Relaxed point defects in CsScSe2 (P63/mmc)

Each is one defect in a periodic cell, named by the atoms that it adds and removes. Nearby atoms may have rearranged, and its site needn't be the most stable one. Unless it was free, the lattice is the bulk crystal's, which may come from another functional.

One Se vacancy (Cs18Sc18Se35, net moment 1 μB), relaxed in r2SCAN+rVV10:
71
Lattice="-12.0417 0 0 6.0209 -10.4284 0 0 0 16.4315" pbc="T T T"
Sc 0 -6.961 0.026
Sc -10.027 -3.472 0.026
Sc -6.021 -3.471 0.01
Sc -2.015 -3.472 0.026
Sc -8.024 -0.002 0.01
Sc -4.018 -0.002 0.01
Se -2.034 -8.099 1.483
Se 2.034 -8.099 1.483
Se -8.025 -4.664 1.483
Se -4.017 -4.664 1.483
Se 0 -4.635 1.474
Se -6.021 -1.159 1.483
Se -10.059 -1.141 1.483
Se -1.983 -1.141 1.483
Cs -4.04 -9.254 4.125
Cs 0 -9.268 4.117
Cs 4.04 -9.254 4.125
Cs -6.021 -5.824 4.125
Cs -1.991 -5.784 4.131
Cs 1.991 -5.784 4.131
Cs -8.029 -2.318 4.117
Cs -4.013 -2.318 4.117
Cs 0 -2.336 4.131
Se -6.021 -8.111 6.743
Se -2.01 -8.115 6.74
Se 2.01 -8.115 6.74
Se -8.023 -4.636 6.74
Se -4.019 -4.636 6.74
Se -10.033 -1.154 6.74
Se -6.021 -1.159 6.748
Se -2.009 -1.154 6.74
Se 0 -4.635 6.759
Sc -4.013 -6.952 8.215
Sc 0 -6.957 8.214
Sc 4.013 -6.952 8.215
Sc -10.031 -3.474 8.214
Sc -6.021 -3.475 8.215
Sc -2.011 -3.474 8.214
Sc -8.027 -0.001 8.215
Sc -4.015 -0.001 8.215
Sc 0 -0.001 8.215
Se -4.016 -9.269 9.68
Se 0 -9.269 9.685
Se 4.016 -9.269 9.68
Se -6.021 -5.796 9.68
Se -2.014 -5.797 9.679
Se 2.014 -5.797 9.679
Se -8.028 -2.318 9.685
Se -4.013 -2.318 9.685
Se 0 -2.31 9.679
Cs -6.021 -8.111 12.317
Cs -2.015 -8.126 12.316
Cs 2.015 -8.126 12.316
Cs -8.011 -4.634 12.316
Cs -4.031 -4.634 12.316
Cs 0 -4.635 12.252
Cs -6.021 -1.159 12.326
Cs -10.026 -1.144 12.316
Cs -2.016 -1.144 12.316
Se -1.961 -5.767 14.928
Se 1.961 -5.767 14.928
Se 0 -2.371 14.928
Se 0 -9.265 14.977
Se -4.056 -9.245 15.032
Se 4.056 -9.245 15.032
Se -6.021 -5.842 15.032
Se -8.032 -2.32 14.977
Se -4.01 -2.32 14.977
Sc -3.871 -6.87 16.342
Sc 3.871 -6.87 16.342
Sc 0 -0.165 16.342
